Relaxed structures: P-4m2 AlGaAs2(100) [zincblende (110)] on I-42d CdSnP2(110)

2 cells of AlGaAs2(100) on 1 of CdSnP2(110), with [01-1] along [1-11]; the film is strained by +4.6% and +1.9% in the plane and −1.4% along its normal. The learned potential PET-MAD placed the film on the substrate, for up to three pairs of terminations. DFT then relaxed up to 6 Å on each side of the interface, with the rest of the substrate held and the rest of the film rigid, and the same atoms of each slab alone.

The interface (12 Al, 24 As, 11 Cd, 12 Ga, 22 P and 11 Sn atoms), relaxed in r2SCAN+rVV10:
92
Lattice="7.1345 0 0 -2.2365 6.7749 0 0 0 60.48" pbc="T T F"
P 2.388 6.079 7.693
P -0.136 2.598 7.966
Sn 6.722 0.167 8.49
Cd 2.161 3.69 8.467
Cd 1.385 6.757 10.003
Sn 5.981 3.425 10.119
P -1.054 5.945 10.114
P 3.621 2.551 10.201
P 0.04 2.584 12.196
P 2.462 5.911 12.229
Cd 7.121 0.014 12.262
Sn 2.427 3.386 12.251
Sn 3.567 0 14.32
P 3.601 2.514 14.287
Cd -1.118 3.388 14.32
P -1.046 5.955 14.353
Sn 0 0 16.41
P 0.034 2.514 16.443
Cd 2.449 3.388 16.41
P 2.521 5.955 16.377
Cd 3.567 0 18.5
P 3.64 2.567 18.533
Sn -1.118 3.388 18.5
P -1.084 5.902 18.467
Cd 0 0 20.59
P 0.072 2.567 20.557
Sn 2.449 3.388 20.59
P 2.483 5.902 20.623
P 3.601 2.514 22.647
Sn 3.567 0 22.68
Cd -1.118 3.388 22.68
P -1.046 5.955 22.713
P 2.518 5.954 24.733
Sn 7.129 -0.001 24.761
P 0.029 2.518 24.821
Cd 2.444 3.393 24.759
P -1.071 5.912 26.803
P 3.621 2.556 26.881
Sn 5.994 3.4 26.871
Cd 1.348 6.76 26.865
Sn 2.49 3.446 28.946
Cd 4.892 6.723 28.927
P 0.079 2.552 28.953
P 2.473 5.936 28.986
Al -0.984 3.371 30.936
As 3.8 2.4 30.988
As -0.904 5.823 30.992
Al 1.415 6.631 30.951
As 0.205 2.415 32.889
Ga 2.56 3.316 32.941
As 2.668 5.827 32.92
Ga -2.096 6.668 32.935
As 3.784 2.423 34.889
Al -0.986 3.299 34.877
As -0.901 5.811 34.909
Al 1.455 6.681 34.89
As 0.207 2.435 36.866
Ga 2.58 3.293 36.867
As 2.656 5.823 36.866
Ga -2.106 6.68 36.867
As 3.782 2.407 38.836
Al -0.999 3.286 38.835
As -0.904 5.795 38.836
Al 1.45 6.674 38.835
As 0.207 2.435 40.805
Ga 2.58 3.293 40.806
As 2.656 5.823 40.805
Ga -2.106 6.68 40.806
As 3.782 2.407 42.775
Al -0.999 3.286 42.774
As -0.904 5.795 42.775
Al 1.45 6.674 42.774
As 0.207 2.435 44.744
Ga 2.58 3.293 44.745
As 2.656 5.823 44.744
Ga -2.106 6.68 44.745
As 3.782 2.407 46.714
Al -0.999 3.286 46.713
As -0.904 5.795 46.714
Al 1.45 6.674 46.713
As 0.183 2.434 48.696
Ga 2.565 3.29 48.667
As 2.632 5.822 48.696
Ga -2.121 6.678 48.667
As 3.792 2.402 50.647
As -0.894 5.79 50.647
Al -0.991 3.28 50.732
Al 1.458 6.668 50.732
Ga 6.916 0.137 52.146
Ga 2.231 3.524 52.146
As 0.08 2.502 52.813
As 2.529 5.89 52.813

The strained slab of P-4m2 AlGaAs2(100) [zincblende (110)] alone (12 Al, 24 As and 12 Ga atoms), relaxed in r2SCAN+rVV10:
48
Lattice="7.1345 0 0 -2.2365 6.7749 0 0 0 35.84" pbc="T T F"
As 3.654 2.512 6.901
As -1.032 5.899 6.901
Al 3.363 0.143 7.528
Al 5.812 3.53 7.528
As 0.22 2.423 9.047
Ga 2.588 3.29 8.988
As 2.669 5.811 9.047
Ga -2.098 6.678 8.988
As 3.77 2.437 11.014
Al -0.999 3.304 11.029
As -0.916 5.824 11.014
Al 1.45 6.692 11.029
As 0.206 2.438 12.992
Ga 2.579 3.295 12.993
As 2.655 5.825 12.992
Ga -2.106 6.682 12.993
As 3.781 2.41 14.962
Al -0.999 3.288 14.961
As -0.904 5.797 14.962
Al 1.45 6.676 14.961
As 0.206 2.438 16.931
Ga 2.579 3.295 16.932
As 2.655 5.825 16.931
Ga -2.106 6.682 16.932
As 3.781 2.41 18.901
Al -0.999 3.288 18.9
As -0.904 5.797 18.901
Al 1.45 6.676 18.9
As 0.206 2.438 20.87
Ga 2.579 3.295 20.871
As 2.655 5.825 20.87
Ga -2.106 6.682 20.871
As 3.781 2.41 22.84
Al -0.999 3.288 22.839
As -0.904 5.797 22.84
Al 1.45 6.676 22.839
As 0.183 2.437 24.823
Ga 2.564 3.293 24.794
As 2.632 5.824 24.823
Ga -2.121 6.68 24.794
As 3.791 2.404 26.773
As -0.894 5.792 26.773
Al -0.991 3.283 26.858
Al 1.458 6.67 26.858
Ga 6.916 0.139 28.272
Ga 2.23 3.527 28.272
As 0.08 2.505 28.939
As 2.529 5.892 28.939

The interface (12 Al, 24 As, 11 Cd, 12 Ga, 22 P and 11 Sn atoms), relaxed in r2SCAN+rVV10:
92
Lattice="7.1345 0 0 -2.2365 6.7749 0 0 0 60.48" pbc="T T F"
P 2.388 6.079 7.698
P -0.136 2.598 7.971
Sn 6.722 0.167 8.495
Cd 2.161 3.69 8.472
Cd 1.385 6.757 10.008
Sn 5.981 3.425 10.125
P -1.054 5.945 10.12
P 3.621 2.551 10.207
P 0.04 2.584 12.202
P 2.462 5.911 12.234
Cd 7.121 0.014 12.268
Sn 2.427 3.386 12.256
Sn 3.567 0 14.326
P 3.601 2.514 14.293
Cd -1.118 3.388 14.326
P -1.046 5.955 14.359
Sn 0 0 16.416
P 0.034 2.514 16.449
Cd 2.449 3.388 16.416
P 2.521 5.955 16.383
Cd 3.567 0 18.506
P 3.64 2.567 18.539
Sn -1.118 3.388 18.506
P -1.084 5.902 18.473
Cd 0 0 20.596
P 0.072 2.567 20.563
Sn 2.449 3.388 20.596
P 2.483 5.902 20.629
Sn 3.567 0 22.686
P 3.601 2.514 22.653
Cd -1.118 3.388 22.686
P -1.046 5.955 22.719
P 2.515 5.95 24.74
P 0.025 2.513 24.83
Cd 2.44 3.388 24.764
Sn 4.888 6.77 24.765
P -1.076 5.903 26.805
P 3.616 2.547 26.885
Sn 5.989 3.391 26.883
Cd 1.341 6.75 26.876
Cd 4.883 6.714 28.921
P 0.074 2.536 28.962
Sn 2.485 3.428 28.952
P 2.471 5.921 28.992
Ga -0.985 3.363 30.943
As 3.795 2.378 30.993
As -0.924 5.819 30.989
Ga 1.409 6.6 30.959
As 0.206 2.397 32.895
Al 2.556 3.292 32.938
As 2.666 5.798 32.928
Al -2.109 6.656 32.936
As 3.772 2.406 34.894
Ga -0.992 3.28 34.882
As -0.915 5.797 34.91
Ga 1.449 6.659 34.894
As 0.208 2.402 36.866
Al 2.562 3.281 36.865
As 2.657 5.79 36.866
Al -2.123 6.668 36.865
As 3.767 2.43 38.835
Ga -0.994 3.287 38.836
As -0.918 5.817 38.835
Ga 1.455 6.675 38.836
As 0.208 2.402 40.805
Al 2.562 3.281 40.804
As 2.657 5.79 40.805
Al -2.123 6.668 40.804
As 3.767 2.43 42.774
Ga -0.994 3.287 42.775
As -0.918 5.817 42.774
Ga 1.455 6.675 42.775
As 0.208 2.402 44.744
Al 2.562 3.281 44.743
As 2.657 5.79 44.744
Al -2.123 6.668 44.743
As 3.767 2.43 46.713
Ga -0.994 3.287 46.714
As -0.918 5.817 46.713
Ga 1.455 6.675 46.714
As 0.196 2.429 48.691
Al 2.562 3.297 48.676
As 2.645 5.817 48.691
Al -2.124 6.685 48.676
As 3.78 2.416 50.657
Ga -0.985 3.282 50.717
As -0.905 5.803 50.657
Ga 1.464 6.67 50.717
Al 6.924 0.136 52.177
Al 2.239 3.523 52.177
As 0.081 2.504 52.805
As 2.53 5.892 52.805

The strained slab of P-4m2 AlGaAs2(100) [zincblende (110)] alone (12 Al, 24 As and 12 Ga atoms), relaxed in r2SCAN+rVV10:
48
Lattice="7.1345 0 0 -2.2365 6.7749 0 0 0 35.84" pbc="T T F"
As 3.641 2.492 6.901
As -1.043 5.881 6.902
Ga 3.344 0.127 7.569
Ga 5.792 3.515 7.568
Al 2.569 3.27 8.981
Al -2.115 6.658 8.982
As 0.217 2.391 9.067
As 2.668 5.778 9.067
As 3.745 2.424 11.017
Ga -1.008 3.28 11.046
As -0.941 5.811 11.017
Ga 1.442 6.668 11.046
As 0.208 2.398 13
Al 2.562 3.276 13
As 2.657 5.785 13
Al -2.123 6.664 13
As 3.767 2.425 14.969
Ga -0.994 3.283 14.97
As -0.918 5.813 14.969
Ga 1.455 6.67 14.97
As 0.208 2.398 16.939
Al 2.562 3.276 16.939
As 2.657 5.785 16.939
Al -2.123 6.664 16.939
As 3.767 2.425 18.908
Ga -0.994 3.283 18.909
As -0.918 5.813 18.908
Ga 1.455 6.67 18.909
As 0.208 2.398 20.878
Al 2.562 3.276 20.878
As 2.657 5.785 20.878
Al -2.123 6.664 20.878
As 3.767 2.425 22.847
Ga -0.994 3.283 22.848
As -0.918 5.813 22.847
Ga 1.455 6.67 22.848
As 0.196 2.425 24.826
Al 2.561 3.293 24.81
As 2.645 5.812 24.826
Al -2.124 6.68 24.81
As 3.78 2.411 26.791
As -0.905 5.799 26.791
Ga -0.985 3.278 26.852
Ga 1.464 6.665 26.852
Al 6.924 0.131 28.312
Al 2.238 3.518 28.312
As 0.081 2.5 28.939
As 2.53 5.887 28.939
